Relaxed surfaces of KFeMn2O6 (C2/m)

Miller indices refer to the conventional cell with roughly a = 5.0 Å, b = 8.7 Å, c = 6.7 Å, beta = 104.5°. A slab's termination, or an adsorbate's site, needn't be the most stable one. Unless it was free, the lattice is the bulk crystal's, which may come from another functional.

A (001) slab (4 Fe, 4 K, 8 Mn and 24 O atoms, net moment 4 μB), relaxed in r2SCAN+U:
40
Lattice="5.0158 0 0 -0.0315 8.7058 0 0 0 28.4205" pbc="T T F"
K 0.464 7.86 8.083
O 4.637 0.627 9.993
O 1.979 2.164 9.983
O 4.619 3.725 9.984
O 2.104 5.045 10.02
O 4.508 6.554 10.031
O 2.094 8.037 10.027
Fe 3.745 2.196 10.897
Mn 1.255 0.743 11.012
Mn 1.232 3.633 10.96
Mn 3.738 5.077 10.984
Mn 3.726 7.983 11.034
Fe 1.231 6.523 11.093
O 2.893 0.683 11.982
O 0.467 2.177 11.958
O 2.87 3.69 11.952
O 0.361 4.988 11.999
O 2.99 6.523 12.023
O 0.338 8.074 12.021
K 4.542 0.834 14.197
K 2.101 5.01 14.224
O 1.266 0.856 16.421
O 3.75 5.161 16.439
O 1.259 6.475 16.399
O 3.622 8.027 16.397
O 3.773 2.154 16.469
O 1.161 3.667 16.463
Fe 0.366 8.027 17.327
Mn 2.905 0.767 17.437
Mn 0.373 5.101 17.408
Mn 2.886 6.567 17.387
Mn 0.396 2.211 17.46
Fe 2.899 3.648 17.523
O 4.54 0.799 18.401
O 2.025 2.119 18.437
O 4.665 3.68 18.438
O 2.007 5.217 18.428
O 4.518 6.513 18.393
O 2.104 7.995 18.39
K 1.132 6.689 20.338

A (131) slab (5 Fe, 5 K, 10 Mn and 30 O atoms, net moment 5 μB), relaxed in r2SCAN+U:
50
Lattice="7.7977 0 0 -3.1814 8.1037 0 0 0 25.0852" pbc="T T F"
O 2.968 0.555 7.724
O 0.937 5.721 7.799
O 1.986 3.124 7.926
K 4.651 2.736 8.061
Fe -0.562 6.827 8.162
Mn 1.467 1.38 8.252
O -0.275 2.257 8.327
Mn 0.436 4.066 8.255
O -1.335 4.861 8.434
O -2.418 7.69 8.445
O 1.513 1.321 10.075
O 0.414 4.13 10.077
O -0.651 6.754 10.147
Fe -0.342 2.204 10.291
Mn -1.311 4.963 10.316
K 2.135 6.277 10.275
Mn -2.348 7.631 10.313
O 4.828 5.855 10.52
O 6.912 0.327 10.639
O 5.779 3.203 10.618
O -1.183 4.918 12.24
O -2.284 7.749 12.24
O -0.195 2.251 12.312
Mn 6.996 0.454 12.55
K 2.564 1.809 12.543
Mn 5.929 3.165 12.536
Fe 4.872 5.861 12.543
O 5.323 1.367 12.773
O 4.23 3.973 12.845
O 3.129 6.804 12.845
O 6.013 3.291 14.446
O 7.146 0.415 14.467
O 4.916 5.867 14.565
Fe 5.469 1.415 14.794
Mn 4.294 4.091 14.772
K -0.189 5.445 14.81
Mn 3.257 6.759 14.769
O 2.597 4.968 14.938
O 3.615 2.297 15.01
O 1.532 7.592 15.008
O 4.364 4.032 16.641
O 3.281 6.861 16.651
O 5.402 1.362 16.759
Mn 3.661 2.238 16.833
Mn 1.51 7.656 16.831
Fe 2.508 4.895 16.923
K 0.476 0.882 17.024
O 3.141 0.494 17.159
O 1.009 6.001 17.287
O 2.159 3.063 17.361

A (10-1) slab (5 Fe, 5 K, 10 Mn and 30 O atoms, net moment 5 μB), relaxed in r2SCAN+U:
50
Lattice="7.2312 0 0 0 8.6786 0 0 0 25.1726" pbc="T T F"
O 6.007 2.798 7.748
O 6.007 5.88 7.748
O 5.973 0 7.973
K 3.604 4.339 8.054
Fe 7.008 4.339 8.215
Mn 7.082 1.44 8.256
Mn 7.082 7.238 8.256
O 1.132 0 8.352
O 1.215 2.85 8.46
O 1.215 5.829 8.46
O 7.066 1.509 10.084
O 7.066 7.17 10.084
O 7.127 4.339 10.19
Fe 1.219 0 10.313
Mn 1.153 2.903 10.34
Mn 1.153 5.775 10.34
K 4.727 0 10.362
O 2.375 4.339 10.546
O 2.442 1.522 10.676
O 2.442 7.156 10.676
O 1.02 2.835 12.258
O 1.02 5.844 12.258
O 1.083 0 12.355
Mn 2.302 1.455 12.586
Fe 2.302 4.339 12.586
K 5.917 4.339 12.586
Mn 2.302 7.224 12.586
O 3.52 0 12.818
O 3.583 2.835 12.914
O 3.583 5.844 12.914
O 2.161 1.522 14.497
O 2.161 7.156 14.497
O 2.228 4.339 14.627
K 7.107 0 14.81
Mn 3.45 2.903 14.832
Mn 3.45 5.775 14.832
Fe 3.384 0 14.86
O 4.707 4.339 14.982
O 4.768 1.509 15.089
O 4.768 7.17 15.089
O 3.388 2.85 16.713
O 3.388 5.829 16.713
O 3.471 0 16.821
Mn 4.752 1.44 16.917
Mn 4.752 7.238 16.917
Fe 4.827 4.339 16.957
K 0.999 4.339 17.119
O 5.862 0 17.2
O 5.827 2.798 17.424
O 5.827 5.88 17.424

A (20-3) slab (6 Fe, 6 K, 12 Mn and 36 O atoms, net moment 6.6 μB), relaxed in r2SCAN+U with the first 20 atoms held:
60
Lattice="8.6786 0 0 -4.3393 8.6754 0 0 0 25.9243" pbc="T T F"
O 4.339 6.306 11.509
O -1.509 3.737 11.629
O 1.509 3.737 11.629
Fe 0 5.066 11.618
Mn 2.888 5.066 11.618
Mn 5.79 5.066 11.618
O -1.509 6.395 11.607
O 1.509 6.395 11.607
O 4.339 3.827 11.726
K 0 1.573 12.55
O 0 7.995 13.374
O 2.831 5.426 13.494
O 5.848 5.426 13.494
Mn -1.451 6.755 13.483
Mn 1.451 6.755 13.483
Fe 4.339 6.755 13.483
O -2.831 8.084 13.472
O 2.831 8.084 13.472
O 0 5.516 13.591
K 4.339 3.262 14.415
O 1.502 0.441 7.837
O 7.177 0.441 7.837
O 4.339 2.851 7.834
O 1.499 2.935 7.915
O 7.18 2.935 7.915
Fe 0 1.581 7.991
O 4.339 0.441 8.051
Mn 2.896 1.591 8.06
Mn 5.783 1.591 8.06
K 4.339 6.86 8.581
Mn -1.431 3.391 9.737
Mn 1.431 3.391 9.737
Fe 4.339 3.428 9.708
O 0 4.613 9.66
O 2.828 4.715 9.747
O 5.85 4.715 9.747
O 2.832 2.036 9.833
O 5.847 2.036 9.833
O 0 2.136 9.905
K 0 8.467 10.634
O 0 1.038 15.19
O 2.833 1.107 15.274
O 5.846 1.107 15.274
Mn -2.894 8.457 15.345
Mn 2.894 8.457 15.345
O -1.524 7.114 15.381
O 1.524 7.114 15.381
Fe 0 8.395 15.386
O 4.339 7.221 15.459
K 0 4.827 16.19
Fe 0 1.63 17.076
Mn 2.9 1.555 17.082
Mn 5.779 1.555 17.082
O 4.339 2.724 17.131
O 1.485 0.176 17.208
O 7.194 0.176 17.208
O 4.339 0.289 17.295
O 1.531 2.731 17.308
O 7.147 2.731 17.308
K 4.339 6.669 17.923

A (13-3) slab (6 Fe, 6 K, 12 Mn and 36 O atoms, net moment 6 μB), relaxed in r2SCAN+U with the first 20 atoms held:
60
Lattice="8.7058 0 0 2.8859 9.2609 0 0 0 25.2661" pbc="T T F"
O 5.052 8.216 11.263
O 7.892 8.293 11.337
O 10.94 8.303 11.345
Fe 2.181 0.902 11.762
Mn 5.085 0.899 11.76
Mn 7.983 0.905 11.765
K 7.977 5.533 11.762
O 5.014 2.763 12.18
O 8.061 2.772 12.187
O 2.196 2.85 12.262
O 6.528 0.76 13.004
O 0.663 0.837 13.079
O 3.71 0.847 13.086
Mn 3.639 2.71 13.507
Fe 6.543 2.707 13.504
Mn 9.447 2.704 13.501
K 3.633 7.338 13.504
O 3.717 4.577 13.929
O 9.375 4.568 13.921
O 6.557 4.655 14.003
O 3.473 6.289 7.119
O 6.644 6.274 7.12
O 9.414 6.574 7.105
Fe 5.065 6.681 8.056
K 7.902 1.698 8.25
Mn 2.138 6.659 8.214
Mn 7.969 6.668 8.223
O 7.905 8.434 8.703
O 10.93 8.429 8.696
O 5.052 8.521 8.77
O 9.406 6.386 9.538
O 3.567 6.503 9.593
O 6.557 6.528 9.598
Mn 3.634 8.319 10.021
Mn 6.495 8.352 10.004
Fe 9.413 8.273 10.081
K 3.595 3.942 10.295
O 0.643 0.966 10.434
O 3.703 0.988 10.461
O 6.543 1.031 10.514
O 2.181 2.579 14.752
O 5.021 2.622 14.805
O 8.081 2.644 14.832
K 8.015 8.928 14.972
Fe 2.197 4.598 15.186
Mn 7.976 4.551 15.246
Mn 5.115 4.519 15.262
O 5.053 6.343 15.668
O 8.043 6.368 15.673
O 2.204 6.484 15.728
O 6.557 4.35 16.497
O 3.705 4.437 16.563
O 9.385 4.442 16.57
K 0.822 1.912 17.017
Mn 3.641 6.202 17.044
Mn 9.472 6.211 17.052
Fe 6.545 6.19 17.21
O 4.965 6.597 18.147
O 8.136 6.581 18.147
O 2.196 6.297 18.161

A (13-1) slab (5 Fe, 5 K, 10 Mn and 30 O atoms, net moment 5 μB), relaxed in r2SCAN+U:
50
Lattice="7.2312 0 0 -3.4525 7.992 0 0 0 27.4733" pbc="T T F"
O -2.286 7.834 7.762
O 0.336 2.507 7.939
O -0.785 5.053 7.873
Fe -1.94 6.263 8.744
Mn 0.315 0.932 8.863
Mn -0.804 3.566 8.866
K 1.509 6.139 9.066
O 6.082 1.872 9.78
O 4.998 4.498 9.877
O 3.801 7.254 9.896
O 1.419 1.317 10.269
O 0.229 4.101 10.279
O -0.874 6.719 10.351
Fe -0.027 2.329 11.326
K 3.655 2.46 11.27
Mn -1.109 5.059 11.285
Mn -2.244 7.687 11.285
O -2.409 6.059 12.241
O -0.049 0.644 12.383
O -1.278 3.478 12.36
O 2.407 0.308 12.666
O 0.156 5.506 12.671
O 1.291 2.897 12.764
Mn 1.159 1.262 13.742
Mn -0.008 3.928 13.731
Fe -1.151 6.591 13.737
K 2.465 6.591 13.737
O -0.14 2.293 14.71
O -1.256 4.882 14.808
O -2.458 7.675 14.803
O 2.429 1.712 15.113
O 1.2 4.546 15.09
O 0.108 7.122 15.232
Fe 1.178 2.861 16.147
Mn 2.26 0.131 16.188
K 4.727 2.73 16.204
Mn -0.058 5.495 16.189
O -1.428 6.462 17.122
O 0.921 1.088 17.195
O -0.268 3.873 17.205
O 3.384 0.691 17.597
O 1.129 5.928 17.577
O 2.3 3.317 17.693
K 3.421 7.042 18.408
Mn 1.955 1.624 18.607
Mn 0.836 4.257 18.611
Fe -0.362 6.918 18.729
O 0.815 2.683 19.534
O 1.936 0.136 19.6
O -0.016 5.348 19.711

A (100) slab (5 Fe, 5 K, 10 Mn and 30 O atoms, net moment 5 μB), relaxed in r2SCAN+U:
50
Lattice="6.6572 0 0 0 8.6786 0 0 0 27.5017" pbc="T T F"
O 5.891 2.754 7.788
O 5.891 5.924 7.788
O 5.655 0 7.963
Fe 6.239 4.339 8.739
Mn 6.32 1.447 8.883
Mn 6.32 7.231 8.883
K 3.195 0 9.008
O 0.633 0 9.787
O 0.563 2.852 9.921
O 0.563 5.827 9.921
O 5.12 1.496 10.262
O 5.12 7.182 10.262
O 5.093 4.339 10.358
Fe 6.05 0 11.331
Mn 5.946 2.905 11.299
K 2.561 4.339 11.266
Mn 5.946 5.773 11.299
O 0.071 4.339 12.255
O 0.062 1.527 12.402
O 0.062 7.152 12.402
O 4.594 2.833 12.666
O 4.594 5.845 12.666
O 4.591 0 12.773
K 2.026 0 13.751
Mn 5.355 1.457 13.751
Fe 5.355 4.339 13.751
Mn 5.355 7.222 13.751
O 6.118 0 14.729
O 6.115 2.833 14.836
O 6.115 5.845 14.836
O 3.99 1.527 15.099
O 3.99 7.152 15.099
O 3.981 4.339 15.247
Fe 4.659 0 16.171
Mn 4.763 2.905 16.203
K 1.491 4.339 16.236
Mn 4.763 5.773 16.203
O 5.616 4.339 17.144
O 5.589 1.496 17.24
O 5.589 7.182 17.24
O 3.488 2.852 17.581
O 3.488 5.827 17.581
O 3.418 0 17.714
K 0.856 0 18.494
Mn 4.389 1.447 18.618
Mn 4.389 7.231 18.618
Fe 4.47 4.339 18.763
O 5.054 0 19.538
O 4.818 2.754 19.714
O 4.818 5.924 19.714

A (13-2) slab (5 Fe, 5 K, 10 Mn and 30 O atoms, net moment 7 μB), relaxed in r2SCAN+U with the first 17 atoms held:
50
Lattice="7.7977 0 0 1.648 8.5484 0 0 0 26.5381" pbc="T T F"
O 5.723 2.638 11.992
O 6.802 8.193 12.002
O 6.322 5.393 12.092
K 1.755 7.748 12.216
O 3.337 1.556 12.34
O 3.935 4.31 12.44
O 4.505 7.304 12.43
Fe 5.085 1.204 13.269
Mn 5.637 4.055 13.272
Mn 6.181 6.901 13.266
O 7.313 3.652 14.108
O 7.883 6.646 14.098
O 6.833 0.852 14.199
K 2.266 3.208 14.322
O 5.496 5.563 14.446
O 5.016 2.763 14.536
O 6.095 8.318 14.546
O 3.397 5.882 7.839
O 2.344 0.328 7.879
O 2.861 3.053 7.904
K 6.592 8.298 7.953
Fe 2.483 1.704 9.033
Mn 3.125 4.549 8.999
Mn 3.479 7.402 8.988
O 4.686 4.157 9.886
O 5.323 7.157 9.942
O 4.22 1.364 9.976
O 2.803 6.033 10.2
O 1.776 0.386 10.261
O 2.353 3.195 10.254
K 7.633 3.769 10.63
Mn 3.512 0.026 11.165
Mn 4.04 2.868 11.186
Fe 4.588 5.773 11.162
Mn 6.707 2.341 15.414
Fe 7.324 5.2 15.376
Mn 7.839 8.081 15.405
O 0.552 2.089 16.229
O 1.652 7.696 16.238
O 1.192 4.871 16.314
K 4.384 7.214 16.375
O 5.978 1.017 16.553
O 6.57 3.795 16.634
O 7.13 6.791 16.637
Mn 8.15 3.57 17.543
Mn 8.685 6.388 17.545
Fe 7.549 0.724 17.721
O 8.198 5.03 18.626
O 7.932 2.264 18.697
O 9.019 7.677 18.692

A (101) slab (6 Fe, 6 K, 12 Mn and 36 O atoms, net moment 6 μB), relaxed in r2SCAN+U:
60
Lattice="8.6786 0 0 0 9.3263 0 0 0 26.8896" pbc="T T F"
O 0 0.082 7.994
O 2.766 0.379 8.02
O 5.912 0.379 8.02
K 4.339 4.909 9.029
Fe 4.339 9.289 8.959
Mn 1.439 9.258 9.102
Mn 7.24 9.258 9.102
O 1.538 7.476 9.519
O 7.14 7.476 9.519
O 4.339 7.407 9.602
O 0 0.124 10.416
O 2.85 0.055 10.499
O 5.829 0.055 10.499
Fe 0 7.51 10.831
Mn 2.9 7.557 10.869
Mn 5.779 7.557 10.869
K 0 2.685 11.155
O 2.83 5.632 11.222
O 5.848 5.632 11.222
O 0 5.527 11.333
O 4.339 7.63 12.114
O 1.506 7.538 12.174
O 7.172 7.538 12.174
Fe 4.339 5.643 12.529
K 4.339 0.969 12.626
Mn 1.453 5.679 12.563
Mn 7.226 5.679 12.563
O 1.503 3.815 13.002
O 7.175 3.815 13.002
O 4.339 3.706 13.085
O 0 5.835 13.804
O 2.836 5.727 13.888
O 5.843 5.727 13.888
Mn 2.887 3.863 14.327
Mn 5.792 3.863 14.327
K 0 8.573 14.263
Fe 0 3.898 14.361
O 2.833 2.003 14.715
O 5.846 2.003 14.715
O 0 1.911 14.775
O 4.339 4.015 15.557
O 1.509 3.91 15.668
O 7.17 3.91 15.668
K 4.339 6.857 15.735
Mn 1.439 1.985 16.021
Mn 7.239 1.985 16.021
Fe 4.339 2.031 16.058
O 1.49 0.16 16.391
O 7.189 0.16 16.391
O 4.339 0.092 16.474
O 0 2.135 17.288
O 2.801 2.066 17.37
O 5.878 2.066 17.37
Mn 2.9 0.284 17.787
Mn 5.778 0.284 17.787
Fe 0 0.253 17.93
K 0 4.632 17.861
O 4.339 0.133 18.895
O 1.573 9.162 18.87
O 7.106 9.162 18.87

A (130) slab (5 Fe, 5 K, 10 Mn and 30 O atoms, net moment 5.9 μB), relaxed in r2SCAN+U with the first 20 atoms held:
50
Lattice="6.6572 0 0 1.9541 8.4837 0 0 0 27.4864" pbc="T T F"
Fe 6.657 2.219 11.509
Mn 7.309 5.05 11.513
Mn 7.96 7.873 11.505
O 6.579 6.71 12.13
O 5.243 0.976 12.249
O 5.927 3.946 12.237
K 2.677 0.131 12.752
O 1.381 4.801 13.266
O 2.066 7.771 13.254
O 0.73 2.036 13.373
Mn 6.006 0.874 13.999
Mn 6.657 3.697 13.99
Fe 7.309 6.527 13.995
O 5.276 2.534 14.616
O 5.894 5.283 14.735
O 6.579 8.253 14.723
K 3.329 4.439 15.237
O 7.42 3.595 15.74
O 6.736 0.625 15.752
O 8.038 6.344 15.859
O 2.592 7.704 8.204
K 3.137 0.018 8.304
O 2.009 4.639 8.338
O 1.374 1.926 8.377
Fe 1.565 6.346 9.034
Mn 6.755 0.74 9.063
Mn 0.841 3.519 9.105
O 5.972 2.424 9.64
O 6.623 5.148 9.741
O 7.266 8.085 9.74
K 4.053 4.288 10.306
O 1.481 3.446 10.82
O 0.78 0.48 10.854
O 2.08 6.206 10.928
Fe 6.075 2.34 16.481
Mn 6.662 5.199 16.492
Mn 7.307 7.989 16.482
O 5.907 6.846 17.088
O 4.552 1.115 17.178
O 5.248 4.083 17.18
K 1.975 0.248 17.924
O 7.335 4.983 18.231
O 8.021 7.888 18.237
O 6.69 2.172 18.337
Mn 5.203 1.065 18.888
Mn 5.863 3.859 18.893
Fe 6.558 6.674 18.983
O 4.661 2.649 19.575
O 6.046 8.343 19.662
O 5.464 5.379 19.755
